Relaxed structures from a DFT study of Co (P63/mmc); under a constant hydrostatic pressure of 8 GPa, in tension along [2-1-10]

They can include metastable forms, forms that only their symmetry keeps from distorting, and reference structures, such as a clean host or a free molecule. Many lattices were held, and may come from another functional.

The crystal (Co, net moment 3.1 μB), relaxed in PBEsol with the lattice free, under a hydrostatic pressure of 8 GPa:
{"group": "P6_3/mmc", "cell": {"a": 2.433, "c": 3.929}, "sites": [["Co", "2c", "1/3", "2/3", 0.25]]}

The crystal (Co, net moment 3.1 μB), relaxed in PBEsol with its tensile strain held at 1% and its other strains free, under a hydrostatic pressure of 8 GPa:
{"group": "Cmcm", "cell": {"a": 2.457, "b": 4.196, "c": 3.922}, "sites": [["Co", "4c", 0, 0.1683, 0.75]]}

The crystal (Co, net moment 3.1 μB), relaxed in PBEsol with its tensile strain held at 2.5% and its other strains free, under a hydrostatic pressure of 8 GPa:
{"group": "Cmcm", "cell": {"a": 2.494, "b": 4.169, "c": 3.912}, "sites": [["Co", "4c", 0, 0.171, 0.75]]}

The crystal (Co, net moment 3.1 μB), relaxed in PBEsol with its tensile strain held at 5% and its other strains free, under a hydrostatic pressure of 8 GPa:
{"group": "Cmcm", "cell": {"a": 2.555, "b": 4.123, "c": 3.895}, "sites": [["Co", "4c", 0, 0.1758, 0.75]]}

The crystal (Co, net moment 3.1 μB), relaxed in PBEsol with its tensile strain held at 7.5% and its other strains free, under a hydrostatic pressure of 8 GPa:
{"group": "Cmcm", "cell": {"a": 2.615, "b": 4.072, "c": 3.876}, "sites": [["Co", "4c", 0, 0.1816, 0.75]]}

The crystal (Co, net moment 3.2 μB), relaxed in PBEsol with its tensile strain held at 10% and its other strains free, under a hydrostatic pressure of 8 GPa:
{"group": "Cmcm", "cell": {"a": 2.676, "b": 4.019, "c": 3.849}, "sites": [["Co", "4c", 0, 0.1883, 0.75]]}

The crystal (Co, net moment 3.1 μB), relaxed in PBEsol with its tensile strain held at 6.25% and its other strains free, under a hydrostatic pressure of 8 GPa:
{"group": "Cmcm", "cell": {"a": 2.585, "b": 4.097, "c": 3.885}, "sites": [["Co", "4c", 0, 0.1786, 0.25]]}

The crystal (Co, net moment 3.2 μB), relaxed in PBEsol with its tensile strain held at 8.39% and its other strains free, under a hydrostatic pressure of 8 GPa:
{"group": "Cmcm", "cell": {"a": 2.637, "b": 4.053, "c": 3.867}, "sites": [["Co", "4c", 0, 0.1839, 0.75]]}

The crystal (Co, net moment 3.4 μB), relaxed in r2SCAN with the lattice free, under a hydrostatic pressure of 8 GPa:
{"group": "P6_3/mmc", "cell": {"a": 2.444, "c": 3.969}, "sites": [["Co", "2c", "1/3", "2/3", 0.25]]}

The crystal (Co, net moment 3.5 μB), relaxed in r2SCAN with its tensile strain held at 1% and its other strains free, under a hydrostatic pressure of 8 GPa:
{"group": "Cmcm", "cell": {"a": 2.468, "b": 4.207, "c": 3.964}, "sites": [["Co", "4c", 0, 0.1703, 0.25]]}

The crystal (Co, net moment 3.5 μB), relaxed in r2SCAN with its tensile strain held at 2.5% and its other strains free, under a hydrostatic pressure of 8 GPa:
{"group": "Cmcm", "cell": {"a": 2.505, "b": 4.169, "c": 3.957}, "sites": [["Co", "4c", 0, 0.1762, 0.25]]}

The crystal (Co, net moment 3.5 μB), relaxed in r2SCAN with its tensile strain held at 1.75% and its other strains free, under a hydrostatic pressure of 8 GPa:
{"group": "Cmcm", "cell": {"a": 2.486, "b": 4.188, "c": 3.96}, "sites": [["Co", "4c", 0, 0.1732, 0.25]]}

The crystal (Co, net moment 3.5 μB), relaxed in r2SCAN with its tensile strain held at 2.13% and its other strains free, under a hydrostatic pressure of 8 GPa:
{"group": "Cmcm", "cell": {"a": 2.496, "b": 4.178, "c": 3.959}, "sites": [["Co", "4c", 0, 0.1747, 0.25]]}

The crystal (Co, net moment 3.5 μB), relaxed in r2SCAN with its tensile strain held at 3.12% and its other strains free, under a hydrostatic pressure of 8 GPa:
{"group": "Cmcm", "cell": {"a": 2.52, "b": 4.153, "c": 3.954}, "sites": [["Co", "4c", 0, 0.1787, 0.75]]}

The crystal (Co, net moment 3.5 μB), relaxed in r2SCAN with its tensile strain held at 4.37% and its other strains free, under a hydrostatic pressure of 8 GPa:
{"group": "Cmcm", "cell": {"a": 2.55, "b": 4.118, "c": 3.948}, "sites": [["Co", "4c", 0, 0.1858, 0.75]]}

The crystal (Co, net moment 3.5 μB), relaxed in r2SCAN with its tensile strain held at 4.06% and its other strains free, under a hydrostatic pressure of 8 GPa:
{"group": "Cmcm", "cell": {"a": 2.543, "b": 4.127, "c": 3.949}, "sites": [["Co", "4c", 0, 0.1834, 0.25]]}

The crystal (Co, net moment 3.5 μB), relaxed in r2SCAN with its tensile strain held at 3.75% and its other strains free, under a hydrostatic pressure of 8 GPa:
{"group": "Cmcm", "cell": {"a": 2.535, "b": 4.136, "c": 3.951}, "sites": [["Co", "4c", 0, 0.1818, 0.25]]}

The crystal (Co, net moment 3.2 μB), relaxed in RPBE with the lattice free, under a hydrostatic pressure of 8 GPa:
{"group": "P6_3/mmc", "cell": {"a": 2.486, "c": 4.019}, "sites": [["Co", "2c", "1/3", "2/3", 0.25]]}

The crystal (Co, net moment 3.2 μB), relaxed in RPBE with its tensile strain held at 1% and its other strains free, under a hydrostatic pressure of 8 GPa:
{"group": "Cmcm", "cell": {"a": 2.51, "b": 4.286, "c": 4.012}, "sites": [["Co", "4c", 0, 0.1685, 0.25]]}

The crystal (Co, net moment 3.2 μB), relaxed in RPBE with its tensile strain held at 2.5% and its other strains free, under a hydrostatic pressure of 8 GPa:
{"group": "Cmcm", "cell": {"a": 2.548, "b": 4.257, "c": 4.002}, "sites": [["Co", "4c", 0, 0.1714, 0.75]]}

The crystal (Co, net moment 3.3 μB), relaxed in RPBE with its tensile strain held at 5% and its other strains free, under a hydrostatic pressure of 8 GPa:
{"group": "Cmcm", "cell": {"a": 2.61, "b": 4.206, "c": 3.986}, "sites": [["Co", "4c", 0, 0.177, 0.25]]}

The crystal (Co, net moment 3.3 μB), relaxed in RPBE with its tensile strain held at 10% and its other strains free, under a hydrostatic pressure of 8 GPa:
{"group": "Cmcm", "cell": {"a": 2.734, "b": 4.094, "c": 3.937}, "sites": [["Co", "4c", 0, 0.1928, 0.25]]}

The crystal (Co, net moment 3.3 μB), relaxed in RPBE with its tensile strain held at 6.25% and its other strains free, under a hydrostatic pressure of 8 GPa:
{"group": "Cmcm", "cell": {"a": 2.641, "b": 4.178, "c": 3.976}, "sites": [["Co", "4c", 0, 0.1806, 0.25]]}

The crystal (Co, net moment 3.3 μB), relaxed in RPBE with its tensile strain held at 8.75% and its other strains free, under a hydrostatic pressure of 8 GPa:
{"group": "Cmcm", "cell": {"a": 2.703, "b": 4.123, "c": 3.95}, "sites": [["Co", "4c", 0, 0.1881, 0.75]]}

The crystal (Co, net moment 3.3 μB), relaxed in RPBE with its tensile strain held at 7.5% and its other strains free, under a hydrostatic pressure of 8 GPa:
{"group": "Cmcm", "cell": {"a": 2.672, "b": 4.15, "c": 3.964}, "sites": [["Co", "4c", 0, 0.1844, 0.25]]}
